Relaxed structures from a DFT study of W on Si's site in SiC (F-43m)

They can include metastable forms and reference structures, such as a clean host or a free molecule. Learned potentials proposed many of the starting structures, and made any amorphous part.

A periodic cell (C128Si127W, charge +2), relaxed in DD-r2SCAN (15.3% exact exchange):
256
Lattice="-8.6887 8.6887 8.6887 8.6887 -8.6887 8.6887 8.6887 8.6887 -8.6887" pbc="T T T"
C 7.601 7.603 -7.602
Si 8.683 6.516 -6.517
Si 6.515 8.689 -6.516
C 7.601 5.431 -5.431
C 5.429 7.603 -5.43
Si 8.687 4.346 -4.348
Si 6.516 6.518 -4.346
Si 10.85 6.516 -4.343
Si 4.348 8.688 -4.343
Si 8.683 8.69 -4.343
Si 6.515 10.859 -4.346
C 3.258 3.258 -3.258
C 7.602 3.26 -3.26
C 11.946 3.258 -3.258
C 5.429 5.432 -3.259
C 9.774 5.431 -3.258
C 3.26 7.602 -3.256
C 7.601 7.603 -3.258
C 5.43 9.774 -3.258
C 3.257 11.946 -3.258
Si 2.174 4.341 -2.168
Si 10.863 4.348 -2.175
Si 6.52 4.354 -2.182
Si 4.347 6.517 -2.17
Si 8.687 6.52 -2.174
Si 2.181 8.684 -2.162
Si 6.515 8.689 -2.172
Si 4.343 10.857 -2.174
C 11.948 1.086 -1.088
C 16.29 1.086 -1.085
C 1.085 3.258 -1.085
C 5.426 3.265 -1.092
C 9.776 3.26 -1.088
C 14.118 3.257 -1.084
C 3.258 5.43 -1.085
C 7.602 5.433 -1.088
C 1.087 7.602 -1.083
C 5.43 7.603 -1.085
C 9.772 7.603 -1.084
C 3.259 9.775 -1.084
C 7.601 9.775 -1.085
C 1.084 11.946 -1.086
C 5.429 11.944 -1.088
C 3.255 14.117 -1.088
Si 13.036 0.001 0
Si 17.372 -0.001 0
Si 2.161 2.173 0
Si 6.545 2.215 -0.043
Si 10.875 2.182 -0.01
Si 15.205 2.171 0.002
Si -0.001 4.342 0.004
Si 4.342 4.354 0
Si 8.698 4.36 -0.01
Si 2.173 6.517 0.004
Si 6.516 6.521 0
Si 0 8.688 0.005
Si 4.345 8.688 0.002
Si 8.686 8.69 0.002
Si 2.169 10.857 0.001
Si 6.514 10.856 0
Si 4.333 13.018 -0.01
Si 2.156 15.195 -0.01
C 5.392 1.123 1.049
C 11.947 -1.086 1.086
C 1.084 1.086 1.086
C 9.781 1.089 1.084
C 14.118 1.086 1.087
C -1.087 3.258 1.087
C 3.25 3.265 1.084
C 7.604 3.265 1.084
C 11.948 3.26 1.086
C 1.083 5.432 1.086
C 5.429 5.431 1.086
C 9.776 5.433 1.086
C -1.087 7.603 1.087
C 3.258 7.603 1.087
C 7.601 7.603 1.087
C 1.084 9.774 1.087
C 5.43 9.775 1.087
C -1.088 11.946 1.087
C 3.255 11.944 1.086
C 1.082 14.117 1.086
Si 8.73 2.215 2.143
Si 13.036 -2.173 2.174
Si 2.156 0 2.173
W 6.515 0 2.172
Si 10.875 0 2.173
Si -0.006 2.173 2.174
Si 4.3 2.215 2.202
Si 13.036 2.173 2.171
Si -2.173 4.344 2.173
Si 2.161 4.354 2.177
Si 6.515 4.359 2.173
Si 10.87 4.354 2.168
Si -0.003 6.518 2.173
Si 4.342 6.521 2.174
Si 8.688 6.521 2.171
Si -2.173 8.689 2.173
Si 2.171 8.689 2.173
Si 6.515 8.689 2.173
Si -0.003 10.859 2.172
Si 4.342 10.856 2.171
Si -2.173 13.033 2.173
Si 2.161 13.023 2.168
C 11.948 -3.26 3.259
C 1.084 -1.086 3.259
C 5.392 -1.123 3.296
C 9.781 -1.089 3.261
C -1.087 1.086 3.258
C 3.25 1.089 3.261
C 7.638 1.123 3.296
C 11.946 1.086 3.259
C -3.259 3.258 3.258
C 1.082 3.26 3.259
C 5.426 3.265 3.261
C 9.78 3.265 3.261
C -1.088 5.431 3.258
C 3.255 5.433 3.259
C 7.601 5.431 3.259
C -3.259 7.603 3.259
C 1.084 7.603 3.258
C 5.43 7.603 3.258
C -1.087 9.774 3.259
C 3.258 9.775 3.258
C -3.259 11.946 3.258
C 1.083 11.945 3.259
C 5.429 11.946 3.259
C 3.251 14.113 3.261
Si 10.869 2.173 4.345
Si -0.005 4.346 4.345
Si 13.032 4.342 4.341
Si 8.688 4.354 4.345
Si -2.174 6.516 4.34
Si 2.169 6.52 4.345
Si 6.514 6.521 4.346
Si 10.858 6.517 4.341
Si 0 8.69 4.34
Si 4.345 8.69 4.343
Si 8.686 8.688 4.343
Si -2.172 10.862 4.34
Si 2.173 10.861 4.341
Si 6.516 10.856 4.346
Si -4.342 13.031 4.345
Si 4.343 13.024 4.345
Si 6.545 -2.215 4.388
Si 10.875 -2.182 4.355
Si 4.3 0.029 4.388
Si 8.73 -0.03 4.388
Si 2.156 2.182 4.355
Si 6.486 2.215 4.388
Si 4.333 4.36 4.355
C 7.602 -5.433 5.433
C 5.427 -3.265 5.437
C 9.776 -3.26 5.433
C 3.251 -1.089 5.437
C 7.604 -1.089 5.438
C 1.082 1.086 5.433
C 5.427 1.089 5.438
C 9.78 1.089 5.437
C -1.087 3.257 5.429
C 3.255 3.261 5.433
C 7.604 3.265 5.437
C -3.259 5.428 5.428
C 1.084 5.431 5.431
C 5.429 5.433 5.433
C 9.773 5.43 5.43
C -1.087 7.602 5.43
C 3.259 7.602 5.429
C 7.601 7.603 5.43
C -3.259 9.775 5.43
C 1.087 9.775 5.428
C 5.43 9.774 5.43
Si 8.687 -6.52 6.519
Si 6.52 -4.354 6.527
Si 4.343 -2.173 6.526
Si 8.698 -2.182 6.532
Si 2.161 0.005 6.527
Si 6.515 0 6.532
Si -0.005 2.172 6.519
Si 4.333 2.182 6.532
Si 8.688 2.173 6.526
Si -2.178 4.335 6.507
Si 2.168 4.348 6.52
Si 10.856 4.341 6.513
Si 6.511 4.354 6.527
Si -4.355 6.506 6.501
Si 0 6.516 6.507
Si 4.343 6.52 6.519
Si 8.684 6.517 6.515
Si -2.173 8.689 6.502
Si 2.181 8.693 6.507
Si 6.515 8.689 6.517
Si -4.346 10.861 6.507
Si 0.009 10.871 6.501
Si 4.347 10.861 6.515
C 3.258 -3.258 7.603
C 7.602 -3.26 7.606
C 5.429 -1.086 7.604
C 3.255 1.086 7.605
C 7.601 1.086 7.604
C 1.085 3.258 7.603
C 5.429 3.26 7.605
C -1.084 5.424 7.596
C 3.257 5.431 7.603
C 7.602 5.432 7.605
C -3.262 7.6 7.596
C 1.092 7.6 7.596
C 5.43 7.603 7.604
C 9.771 7.602 7.601
C -5.438 9.778 7.596
C -1.084 9.777 7.596
Si -2.203 6.474 8.646
Si -4.388 8.659 8.646
Si 0.042 8.718 8.646
Si 4.347 -4.342 8.689
Si 2.173 -2.168 8.689
Si 6.517 -2.173 8.693
Si 4.342 0.001 8.693
Si 2.169 2.172 8.693
Si 6.514 2.173 8.693
Si 0 4.335 8.688
Si 4.343 4.346 8.693
Si 8.684 4.342 8.689
Si 2.181 6.516 8.688
Si 6.515 6.518 8.691
C -1.05 7.565 9.738
C 5.43 -3.258 9.775
C 3.258 -1.085 9.775
C 1.084 1.086 9.776
C 5.43 1.086 9.775
C -1.087 3.258 9.775
C 3.259 3.257 9.775
C -3.262 5.423 9.772
C 1.092 5.424 9.772
C 5.43 5.431 9.776
C -5.438 7.6 9.772
Si -4.388 6.474 10.832
Si 4.345 -2.171 10.86
Si 2.171 0 10.861
Si 0 2.168 10.862
Si 4.345 2.17 10.862
Si -2.173 4.33 10.861
Si 2.181 4.335 10.866
Si 0.042 6.474 10.891
C 3.259 -3.257 11.947
C 1.084 -1.086 11.947
C -1.087 1.086 11.947
C 3.258 1.085 11.947
C 1.087 3.256 11.947
C -1.084 5.423 11.95
Si 4.342 -0.001 13.029
Si 2.173 2.168 13.033
Si 0.009 4.329 13.043
C 3.255 -1.086 14.117
C 1.083 1.086 14.118
Si 2.161 -0.005 15.196

A periodic cell (C128Si127W, charge +1, net moment 1 μB), relaxed in DD-r2SCAN (15.3% exact exchange):
256
Lattice="-8.6887 8.6887 8.6887 8.6887 -8.6887 8.6887 8.6887 8.6887 -8.6887" pbc="T T T"
Si 8.697 6.492 -6.491
C 7.596 5.425 -5.424
Si 4.344 4.346 -4.345
Si 8.689 4.339 -4.339
Si 13.032 4.343 -4.343
Si 6.51 6.517 -4.338
C 3.259 3.259 -3.258
C 7.602 3.258 -3.257
C 11.942 3.26 -3.26
C 5.428 5.43 -3.257
C 9.772 5.431 -3.258
C 3.251 7.602 -3.252
C 7.6 7.603 -3.259
C 5.427 9.774 -3.257
C 3.258 11.946 -3.258
Si 4.357 2.179 -2.179
Si 8.688 2.172 -2.171
Si 13.02 2.175 -2.174
Si 6.519 4.347 -2.172
Si 10.857 4.345 -2.17
Si 2.176 4.351 -2.177
Si 4.343 6.519 -2.171
Si 8.688 6.518 -2.171
Si 2.168 8.689 -2.168
Si 6.515 8.689 -2.17
Si 4.343 10.86 -2.17
Si 2.176 13.027 -2.171
C 3.269 1.091 -1.09
C 7.602 1.086 -1.086
C 11.942 1.087 -1.086
C 16.209 1.134 -1.135
C 1.086 3.26 -1.087
C 5.435 3.261 -1.087
C 9.773 3.259 -1.086
C 14.098 3.273 -1.088
C 3.259 5.431 -1.085
C 7.603 5.433 -1.086
C 11.94 5.436 -1.086
C 1.084 7.602 -1.084
C 5.43 7.603 -1.086
C 3.257 9.775 -1.085
C 7.603 9.773 -1.086
C 1.086 11.948 -1.085
W -0.001 0 0
Si 4.355 0 0
Si 8.688 0 0
Si 13.02 0 0
Si 2.213 2.209 -0.014
Si 6.519 2.173 0
Si 10.856 2.173 0.001
Si 15.163 2.209 0.015
Si -0.001 4.35 0
Si 8.688 4.346 0
Si 4.357 4.355 -0.002
Si 13.018 4.355 0.003
Si 2.172 6.518 0
Si 6.519 6.52 0
Si -0.001 8.689 0
Si 4.343 8.689 0
Si 2.172 10.859 0.001
Si -0.001 13.027 0
C 3.269 -1.091 1.091
C 7.602 -1.086 1.087
C 11.942 -1.087 1.087
C 16.209 -1.134 1.136
C 1.166 1.134 1.136
C 5.433 1.087 1.087
C 9.773 1.086 1.087
C 14.106 1.091 1.091
C -1.088 3.26 1.088
C 3.277 3.273 1.089
C 7.603 3.259 1.087
C 11.94 3.261 1.087
C 1.086 5.429 1.086
C 5.435 5.436 1.087
C 9.772 5.433 1.087
C -1.086 7.602 1.085
C 3.257 7.602 1.086
C 7.603 7.604 1.087
C 1.084 9.776 1.085
C 5.43 9.774 1.087
C 3.259 11.946 1.086
C 1.086 14.118 1.088
Si 4.357 -2.179 2.179
Si 8.688 -2.172 2.172
Si 13.02 -2.175 2.175
Si 2.213 -0.015 2.21
Si 6.519 -0.001 2.174
Si 10.856 0.001 2.174
Si 15.162 0.015 2.21
Si -0.011 2.197 2.198
Si 4.355 2.175 2.175
Si 8.687 2.172 2.172
Si 13.018 2.179 2.179
Si 6.518 4.345 2.171
Si 10.856 4.347 2.173
Si -2.178 4.351 2.178
Si 2.176 4.35 2.172
Si -0.001 6.517 2.171
Si 4.343 6.517 2.17
Si 8.687 6.518 2.172
Si -2.17 8.689 2.169
Si 2.168 8.688 2.169
Si 6.515 8.688 2.171
Si -0.001 10.86 2.171
Si 4.343 10.859 2.172
Si 2.176 13.026 2.178
C 3.259 -3.259 3.259
C 7.602 -3.258 3.258
C 11.942 -3.26 3.261
C 1.086 -1.087 3.26
C 5.435 -1.087 3.262
C 9.773 -1.086 3.26
C 14.098 -1.089 3.274
C -1.088 1.087 3.26
C 3.277 1.089 3.274
C 7.603 1.086 3.26
C 11.94 1.087 3.262
C 1.091 3.264 3.264
C 5.433 3.26 3.261
C 9.773 3.258 3.258
C 14.116 3.259 3.259
C -1.086 5.43 3.258
C 3.258 5.431 3.259
C 7.603 5.431 3.259
C -3.253 7.602 3.253
C 1.084 7.602 3.256
C 5.427 7.603 3.258
C -1.086 9.775 3.256
C 3.251 9.775 3.253
C 7.6 9.774 3.26
C -3.261 11.946 3.259
C 1.084 11.947 3.258
C 5.428 11.947 3.258
Si 8.689 -4.339 4.34
Si 6.519 -2.173 4.347
Si 10.857 -2.171 4.346
Si 8.688 0 4.346
Si 6.518 2.171 4.346
Si 10.856 2.173 4.347
Si -4.346 4.346 4.346
Si -0.003 4.349 4.35
Si 4.343 4.343 4.344
Si 8.686 4.339 4.34
Si -2.171 6.518 4.344
Si 2.167 6.516 4.342
Si 6.51 6.511 4.337
Si -4.332 8.691 4.334
Si -0.001 8.689 4.343
Si 4.33 8.686 4.334
Si -2.17 10.861 4.342
Si 2.169 10.86 4.344
Si 6.51 10.86 4.338
Si 2.176 -2.177 4.352
Si -0.001 0 4.351
Si 4.357 -0.002 4.356
Si 13.018 0.002 4.356
Si -2.179 2.177 4.352
Si 2.176 2.172 4.351
C 7.596 -5.425 5.425
C 5.428 -3.257 5.431
C 9.772 -3.258 5.431
C 3.259 -1.086 5.432
C 7.603 -1.087 5.433
C 1.086 1.086 5.429
C 5.435 1.086 5.436
C 9.772 1.087 5.433
C -1.086 3.258 5.431
C 3.258 3.258 5.432
C 7.603 3.258 5.431
C -3.255 5.429 5.429
C 1.084 5.431 5.431
C 5.428 5.43 5.43
C 9.779 5.425 5.425
C -5.412 7.6 5.416
C -1.086 7.602 5.43
C 3.252 7.602 5.428
C 7.601 7.601 5.429
C -3.254 9.776 5.428
C 1.084 9.775 5.43
C 5.409 9.777 5.416
Si 8.697 -6.492 6.492
Si 6.51 -4.338 6.517
Si 4.343 -2.171 6.519
Si 8.688 -2.171 6.518
Si 2.172 -0.001 6.518
Si 6.519 0 6.521
Si -0.001 2.171 6.518
Si 4.343 2.17 6.518
Si 8.687 2.171 6.518
Si -2.171 4.343 6.518
Si 2.167 4.342 6.516
Si 6.51 4.337 6.512
Si -4.334 6.514 6.514
Si -0.002 6.517 6.517
Si 4.33 6.51 6.51
Si 8.678 6.492 6.492
Si -6.476 8.703 6.479
Si -2.169 8.689 6.516
Si 2.167 8.688 6.516
Si 6.473 8.674 6.479
C 7.6 -3.26 7.604
C 1.084 -1.084 7.602
C 5.43 -1.086 7.604
C 3.257 1.085 7.603
C 7.603 1.087 7.605
C -3.253 3.253 7.603
C 1.084 3.256 7.602
C 5.428 3.258 7.603
C -5.412 5.416 7.6
C -1.086 5.43 7.603
C 3.252 5.427 7.602
C 7.601 5.429 7.602
C -7.522 7.554 7.554
C -3.256 7.602 7.602
C 1.084 7.603 7.603
C 5.417 7.598 7.598
Si 2.168 -2.169 8.69
Si 6.515 -2.171 8.69
Si -0.001 0 8.689
Si 4.343 0 8.689
Si -2.17 2.169 8.69
Si 2.168 2.169 8.689
Si 6.515 2.171 8.689
Si -4.332 4.334 8.692
Si -0.001 4.343 8.689
Si 4.33 4.334 8.687
Si -6.476 6.479 8.703
Si -2.169 6.515 8.69
Si 2.167 6.515 8.688
Si 6.474 6.479 8.675
C 5.428 -3.258 9.775
C 3.257 -1.085 9.775
C 1.084 1.084 9.776
C 5.43 1.086 9.774
C -1.086 3.256 9.776
C 3.251 3.253 9.776
C 7.6 3.26 9.775
C -3.254 5.427 9.776
C 1.084 5.43 9.775
C 5.41 5.416 9.778
Si 4.344 -2.17 10.86
Si 2.172 0.001 10.86
Si -0.001 2.171 10.86
Si 4.343 2.171 10.859
Si -2.17 4.342 10.862
Si 2.169 4.343 10.86
Si 6.51 4.338 10.861
C 3.258 -3.259 11.946
C 1.086 -1.086 11.949
C 3.259 1.086 11.947
C 1.084 3.258 11.947
Si 2.176 -2.172 13.027
Si -0.001 0 13.028
Si 2.176 2.177 13.026
C 1.086 1.087 14.118

A periodic cell (C128Si127W, net moment 2 μB), relaxed in DD-r2SCAN (15.3% exact exchange):
256
Lattice="-8.6887 8.6887 8.6887 8.6887 -8.6887 8.6887 8.6887 8.6887 -8.6887" pbc="T T T"
C 7.518 7.519 -7.519
Si 8.685 6.488 -6.488
Si 6.488 8.685 -6.488
C 7.597 5.409 -5.409
C 5.409 7.598 -5.409
Si 4.342 4.343 -4.343
Si 8.688 4.334 -4.334
Si 6.512 6.512 -4.337
Si 4.333 8.688 -4.334
C 3.257 3.258 -3.258
C 7.602 3.252 -3.251
C 11.942 3.261 -3.261
C 5.427 5.428 -3.254
C 9.774 5.429 -3.256
C 3.251 7.603 -3.251
C 7.601 7.602 -3.258
C 5.429 9.774 -3.256
C 3.26 11.943 -3.261
Si 4.347 2.174 -2.173
Si 8.688 2.169 -2.169
Si 13.026 2.176 -2.176
Si 2.173 4.348 -2.173
Si 6.517 4.343 -2.17
Si 10.859 4.346 -2.171
Si 4.342 6.517 -2.17
Si 8.688 6.517 -2.172
Si 2.168 8.689 -2.169
Si 6.516 8.688 -2.172
Si 4.345 10.859 -2.171
Si 2.176 13.026 -2.176
C 3.26 1.088 -1.087
C 7.601 1.084 -1.084
C 11.947 1.087 -1.086
C 1.087 3.261 -1.087
C 5.431 3.259 -1.085
C 9.774 3.258 -1.085
C 3.259 5.432 -1.085
C 7.603 5.431 -1.086
C 1.084 7.602 -1.084
C 5.43 7.603 -1.086
C 3.257 9.775 -1.085
C 1.086 11.947 -1.086
W -0.001 0 0
Si 4.344 0 0
Si 8.688 0 0
Si 13.032 0 0
Si 2.2 2.2 0.004
Si 6.516 2.172 0
Si 10.86 2.172 0
Si -0.001 4.344 0
Si 8.688 4.344 0
Si 4.354 4.355 0.001
Si 2.171 6.516 0
Si 6.519 6.52 0
Si -0.001 8.689 0
Si 4.344 8.689 0
Si 2.171 10.861 0
Si -0.001 13.033 0
C 3.26 -1.088 1.088
C 7.601 -1.084 1.085
C 11.947 -1.087 1.087
C 5.429 1.087 1.087
C 9.775 1.084 1.085
C 14.116 1.088 1.088
C -1.088 3.261 1.088
C 3.279 3.279 1.091
C 7.602 3.258 1.086
C 11.945 3.259 1.086
C 1.086 5.43 1.087
C 5.436 5.437 1.086
C 9.773 5.431 1.086
C -1.085 7.602 1.085
C 3.257 7.602 1.086
C 7.604 7.604 1.087
C 1.084 9.775 1.085
C 5.43 9.774 1.086
C -1.087 11.947 1.087
C 3.259 11.945 1.086
C 1.087 14.116 1.088
C 1.169 1.17 1.17
Si 4.347 -2.174 2.174
Si 8.688 -2.169 2.169
Si 13.026 -2.176 2.177
Si 2.2 0.003 2.201
Si 6.516 0 2.172
Si 10.86 0 2.172
Si 0.003 2.2 2.201
Si 4.351 2.176 2.177
Si 8.688 2.169 2.169
Si 13.029 2.174 2.174
Si -2.174 4.348 2.174
Si 6.518 4.346 2.172
Si 10.859 4.343 2.171
Si 2.176 4.351 2.177
Si 0 6.516 2.172
Si 4.345 6.518 2.172
Si 8.688 6.517 2.173
Si -2.169 8.689 2.169
Si 2.168 8.689 2.169
Si 6.516 8.689 2.173
Si -0.001 10.861 2.172
Si 4.342 10.86 2.171
Si -2.177 13.026 2.177
Si 2.173 13.03 2.174
C 3.257 -3.258 3.258
C 7.602 -3.252 3.252
C 11.942 -3.261 3.261
C 1.087 -1.088 3.261
C 5.431 -1.085 3.26
C 9.774 -1.085 3.258
C -1.088 1.088 3.261
C 3.279 1.091 3.28
C 7.602 1.085 3.258
C 11.945 1.085 3.26
C -3.259 3.258 3.258
C 1.09 3.279 3.28
C 5.434 3.261 3.261
C 9.774 3.252 3.252
C -1.086 5.432 3.26
C 3.26 5.435 3.261
C 7.603 5.429 3.257
C -3.252 7.603 3.252
C 1.085 7.602 3.258
C 5.429 7.603 3.257
C -1.086 9.775 3.258
C 3.251 9.775 3.252
C -3.262 11.943 3.261
C 1.085 11.945 3.26
Si 4.342 -4.343 4.343
Si 8.688 -4.334 4.334
Si 2.173 -2.174 4.348
Si 6.517 -2.17 4.343
Si 10.859 -2.171 4.346
Si -0.001 0 4.345
Si 8.688 0 4.345
Si -2.174 2.174 4.348
Si 6.518 2.171 4.346
Si 10.859 2.17 4.343
Si -4.344 4.343 4.343
Si 4.345 4.346 4.346
Si 8.688 4.334 4.334
Si -2.171 6.517 4.343
Si 2.171 6.518 4.346
Si 6.514 6.515 4.341
Si -4.334 8.688 4.334
Si -0.001 8.689 4.345
Si 4.333 8.689 4.334
Si -2.172 10.859 4.346
Si 2.17 10.86 4.343
Si 4.354 0 4.355
Si 2.176 2.176 4.351
Si 0 4.355 4.355
C 7.597 -5.409 5.41
C 5.427 -3.254 5.428
C 9.774 -3.257 5.43
C 3.259 -1.085 5.432
C 7.603 -1.086 5.431
C 1.086 1.087 5.43
C 5.436 1.086 5.437
C 9.773 1.086 5.431
C -1.086 3.259 5.432
C 3.26 3.261 5.435
C 7.603 3.257 5.43
C -3.255 5.428 5.428
C 1.085 5.437 5.437
C 5.43 5.431 5.431
C 9.779 5.409 5.41
C -5.41 7.598 5.41
C -1.087 7.603 5.431
C 3.256 7.603 5.43
C 7.6 7.601 5.428
C -3.257 9.774 5.43
C 1.086 9.774 5.431
C 5.409 9.779 5.41
Si 8.685 -6.488 6.489
Si 6.512 -4.337 6.512
Si 4.342 -2.17 6.518
Si 8.688 -2.172 6.517
Si 2.171 0 6.517
Si 6.519 0 6.52
Si 0 2.172 6.517
Si 4.345 2.171 6.518
Si 8.688 2.172 6.517
Si -2.171 4.343 6.518
Si 2.171 4.346 6.518
Si 6.514 4.341 6.515
Si -4.338 6.512 6.512
Si -0.001 6.52 6.52
Si 4.34 6.515 6.515
Si 8.691 6.488 6.489
Si -6.489 8.685 6.489
Si -2.173 8.688 6.517
Si 2.172 8.689 6.517
Si 6.488 8.692 6.489
C 7.518 -7.519 7.519
C -7.52 7.519 7.519
C 5.409 -5.409 7.598
C 3.251 -3.252 7.603
C 7.601 -3.259 7.602
C 1.084 -1.084 7.602
C 5.43 -1.086 7.604
C -1.085 1.084 7.602
C 3.257 1.085 7.603
C 7.604 1.087 7.605
C -3.252 3.252 7.603
C 1.085 3.258 7.603
C 5.429 3.257 7.603
C -5.41 5.409 7.598
C -1.087 5.431 7.604
C 3.256 5.429 7.603
C 7.6 5.428 7.601
C -3.259 7.602 7.602
C 1.086 7.604 7.605
C 5.427 7.601 7.601
Si 6.488 -6.488 8.686
Si 4.333 -4.334 8.688
Si 2.168 -2.169 8.689
Si 6.516 -2.172 8.689
Si -0.001 0 8.689
Si 4.344 0 8.689
Si -2.169 2.169 8.689
Si 2.168 2.169 8.689
Si 6.516 2.172 8.689
Si -4.334 4.334 8.689
Si -0.001 4.344 8.689
Si 4.333 4.334 8.689
Si -6.489 6.488 8.686
Si -2.173 6.517 8.689
Si 2.172 6.517 8.689
Si 6.488 6.488 8.692
C 5.429 -3.257 9.774
C 3.257 -1.085 9.775
C 1.084 1.084 9.776
C 5.43 1.086 9.774
C -1.086 3.258 9.775
C 3.251 3.252 9.775
C -3.257 5.429 9.774
C 1.086 5.431 9.774
C 5.409 5.409 9.78
Si 4.345 -2.171 10.859
Si 2.171 0 10.861
Si -0.001 2.172 10.861
Si 4.342 2.17 10.86
Si -2.172 4.346 10.859
Si 2.17 4.343 10.86
C 3.26 -3.261 11.943
C 1.086 -1.087 11.948
C -1.087 1.087 11.948
C 3.259 1.085 11.946
C -3.262 3.261 11.943
C 1.085 3.259 11.946
Si 2.176 -2.176 13.026
Si -0.001 0 13.033
Si -2.177 2.176 13.026
Si 2.173 2.174 13.03
C 1.087 1.088 14.116
